Relaxed structures: P63/mmc MoSe2(0001) on Pnma Mg2SiO4(100)

6 cells of MoSe2(0001) on 2 of Mg2SiO4(100), with [1-100] along [010]; the film is strained by +3.6% and −4.5% in the plane and +0.6% along its normal. The learned potential PET-MAD placed the film on the substrate, for up to three pairs of terminations. DFT then relaxed up to 6 Å on each side of the interface, with the rest of the substrate held and the rest of the film rigid, and the same atoms of each slab alone.

The interface (32 Mg, 24 Mo, 64 O, 48 Se and 16 Si atoms), relaxed in r2SCAN+rVV10:
184
Lattice="0 5.9408 0 -9.4787 0 0 0 0 60.48" pbc="T T F"
Mg -7.301 4.458 7.803
Mg -2.562 4.458 7.803
O -8.155 0.153 8.017
O -3.416 0.153 8.017
O -8.153 2.82 8.019
O -3.414 2.82 8.019
Si -7.503 1.486 8.691
Si -2.764 1.486 8.691
O -5.915 1.486 8.849
O -1.175 1.486 8.849
O -6.012 4.456 9.195
O -1.272 4.456 9.195
Mg -4.775 0.046 9.68
Mg -0.036 0.046 9.68
Mg -4.774 2.926 9.679
Mg -0.035 2.926 9.679
O -8.211 1.485 10.21
O -3.471 1.485 10.21
O -8.364 4.456 10.595
O -3.624 4.456 10.595
Si -6.756 4.456 10.7
Si -2.016 4.456 10.7
O -6.049 3.16 11.384
O -1.31 3.16 11.384
O -6.048 5.751 11.387
O -1.308 5.751 11.387
Mg -7.089 1.485 11.93
Mg -2.35 1.485 11.93
Mg -9.43 4.456 12.499
Mg -4.69 4.456 12.499
O -8.416 0.187 13.106
O -3.677 0.187 13.106
O -8.416 2.784 13.106
O -3.677 2.784 13.106
Si -9.132 1.485 13.809
O -6.008 1.485 13.834
Si -4.392 1.485 13.809
O -1.268 1.485 13.834
O -5.793 4.456 14.211
O -1.053 4.456 14.211
Mg -7.109 0 14.76
Mg -2.37 0 14.76
Mg -7.109 2.97 14.76
Mg -2.37 2.97 14.76
O -8.425 1.485 15.309
O -3.686 1.485 15.309
O -8.21 4.456 15.686
Si -5.087 4.456 15.711
O -3.471 4.456 15.686
Si -0.347 4.456 15.711
O -5.802 3.157 16.414
O -1.063 3.157 16.414
O -5.802 5.754 16.414
O -1.063 5.754 16.414
Mg -4.78 1.485 17.022
Mg -0.041 1.485 17.022
Mg -7.15 4.456 17.556
Mg -2.41 4.456 17.556
O -8.172 0.187 18.164
O -3.432 0.187 18.164
O -8.172 2.784 18.164
O -3.432 2.784 18.164
Si -7.456 1.485 18.867
O -5.841 1.485 18.892
Si -2.717 1.485 18.867
O -1.101 1.485 18.892
O -6.056 4.456 19.269
O -1.316 4.456 19.269
Mg -4.739 0 19.818
Mg 0 0 19.818
Mg -4.739 2.97 19.818
Mg 0 2.97 19.818
O -8.162 1.485 20.367
O -3.423 1.485 20.367
O -8.377 4.456 20.744
O -3.638 4.456 20.744
Si -6.762 4.456 20.769
Si -2.022 4.456 20.769
O -6.046 3.157 21.472
O -1.307 3.157 21.472
O -6.046 5.754 21.472
O -1.307 5.754 21.472
Mg -7.063 1.486 22.076
Mg -2.322 1.486 22.076
Mg -9.459 4.458 22.644
Mg -4.718 4.458 22.641
O -8.419 0.19 23.206
O -3.677 0.19 23.203
O -8.418 2.787 23.206
O -3.676 2.787 23.203
Si -9.125 1.489 23.891
Si -4.382 1.489 23.886
O -5.991 1.489 23.991
O -1.255 1.488 23.986
O -5.843 4.461 24.365
O -1.097 4.458 24.38
Mg -7.147 3.02 24.903
Mg -2.4 3.015 24.909
Mg -7.146 5.901 24.904
Mg -2.4 5.903 24.908
O -8.38 1.489 25.395
O -3.638 1.489 25.392
O -3.54 4.458 25.745
O -8.275 4.461 25.763
Si -5.133 4.46 25.877
Si -0.389 4.461 25.893
O -5.794 3.134 26.559
O -1.039 3.126 26.575
O -5.79 5.787 26.561
O -1.042 5.797 26.57
Mg -4.934 1.491 26.776
Mg -0.153 1.489 26.827
Se -8.335 1.535 29.398
Se -2.02 1.534 29.411
Se -6.754 4.497 29.377
Se -3.583 4.5 29.387
Se -0.434 4.5 29.409
Se -5.157 1.539 29.461
Mo -6.76 0.49 31.053
Mo -3.575 0.496 31.077
Mo -0.437 0.51 31.064
Mo -8.325 3.496 31.064
Mo -5.173 3.513 31.064
Mo -2.013 3.486 31.067
Se -8.328 1.528 32.712
Se -5.176 1.531 32.71
Se -2.007 1.53 32.732
Se -6.753 4.508 32.731
Se -3.589 4.498 32.736
Se -0.43 4.503 32.726
Se -6.748 0.48 35.975
Se -3.588 0.48 35.975
Se -0.429 0.48 35.975
Se -8.328 3.451 35.975
Se -5.168 3.451 35.975
Se -2.009 3.451 35.975
Mo -8.328 1.498 37.64
Mo -5.168 1.498 37.64
Mo -2.009 1.498 37.64
Mo -6.748 4.469 37.64
Mo -3.588 4.469 37.64
Mo -0.429 4.469 37.64
Se -6.748 0.48 39.305
Se -3.588 0.48 39.305
Se -0.428 0.48 39.305
Se -8.328 3.45 39.305
Se -5.168 3.45 39.305
Se -2.008 3.45 39.305
Se -8.324 1.489 42.574
Se -5.164 1.489 42.574
Se -2.005 1.489 42.574
Se -6.744 4.459 42.574
Se -3.585 4.459 42.574
Se -0.425 4.459 42.574
Mo -6.745 0.471 44.239
Mo -3.585 0.471 44.239
Mo -0.426 0.471 44.239
Mo -8.325 3.441 44.239
Mo -5.165 3.441 44.239
Mo -2.005 3.441 44.239
Se -8.324 1.489 45.904
Se -5.164 1.489 45.904
Se -2.005 1.489 45.904
Se -6.744 4.459 45.904
Se -3.584 4.459 45.904
Se -0.425 4.459 45.904
Se -6.74 0.457 49.224
Se -3.58 0.457 49.224
Se -0.421 0.457 49.224
Se -8.32 3.427 49.224
Se -5.16 3.427 49.224
Se -2.001 3.427 49.224
Mo -8.32 1.478 50.879
Mo -5.16 1.478 50.879
Mo -2 1.478 50.879
Mo -6.74 4.448 50.879
Mo -3.58 4.448 50.879
Mo -0.421 4.448 50.879
Se -6.738 0.459 52.539
Se -3.578 0.459 52.539
Se -0.419 0.459 52.539
Se -8.318 3.429 52.539
Se -5.158 3.429 52.539
Se -1.998 3.429 52.539

The strained slab of P63/mmc MoSe2(0001) alone (24 Mo and 48 Se atoms), relaxed in r2SCAN+rVV10:
72
Lattice="0 5.9408 0 -9.4787 0 0 0 0 38.4" pbc="T T F"
Se -8.326 1.539 7.62
Se -5.167 1.539 7.62
Se -2.007 1.539 7.62
Se -6.746 4.509 7.619
Se -3.587 4.51 7.62
Se -0.427 4.51 7.62
Mo -6.746 0.523 9.278
Mo -3.587 0.523 9.278
Mo -0.427 0.523 9.278
Mo -8.326 3.493 9.278
Mo -5.166 3.493 9.278
Mo -2.007 3.494 9.278
Se -8.326 1.539 10.939
Se -5.167 1.539 10.939
Se -2.007 1.54 10.939
Se -6.746 4.509 10.939
Se -3.587 4.51 10.939
Se -0.427 4.51 10.939
Se -6.747 0.491 14.242
Se -3.587 0.491 14.242
Se -0.427 0.491 14.242
Se -8.326 3.461 14.242
Se -5.167 3.461 14.242
Se -2.007 3.461 14.242
Mo -8.326 1.509 15.906
Mo -5.167 1.509 15.906
Mo -2.007 1.509 15.906
Mo -6.747 4.479 15.906
Mo -3.587 4.479 15.906
Mo -0.427 4.479 15.906
Se -6.746 0.49 17.571
Se -3.587 0.49 17.571
Se -0.427 0.49 17.571
Se -8.326 3.461 17.571
Se -5.167 3.461 17.571
Se -2.007 3.461 17.571
Se -8.323 1.499 20.841
Se -5.163 1.499 20.841
Se -2.003 1.499 20.841
Se -6.743 4.47 20.841
Se -3.583 4.47 20.841
Se -0.424 4.47 20.841
Mo -6.743 0.481 22.506
Mo -3.584 0.481 22.506
Mo -0.424 0.481 22.506
Mo -8.323 3.452 22.506
Mo -5.164 3.452 22.506
Mo -2.004 3.452 22.506
Se -8.322 1.499 24.171
Se -5.163 1.499 24.171
Se -2.003 1.499 24.171
Se -6.742 4.47 24.171
Se -3.583 4.47 24.171
Se -0.423 4.47 24.171
Se -6.739 0.468 27.49
Se -3.579 0.468 27.49
Se -0.419 0.468 27.49
Se -8.318 3.438 27.49
Se -5.159 3.438 27.49
Se -1.999 3.438 27.49
Mo -8.318 1.489 29.145
Mo -5.159 1.489 29.145
Mo -1.999 1.489 29.145
Mo -6.738 4.459 29.145
Mo -3.579 4.459 29.145
Mo -0.419 4.459 29.145
Se -6.736 0.469 30.806
Se -3.577 0.469 30.806
Se -0.417 0.469 30.806
Se -8.316 3.44 30.806
Se -5.157 3.44 30.806
Se -1.997 3.44 30.806
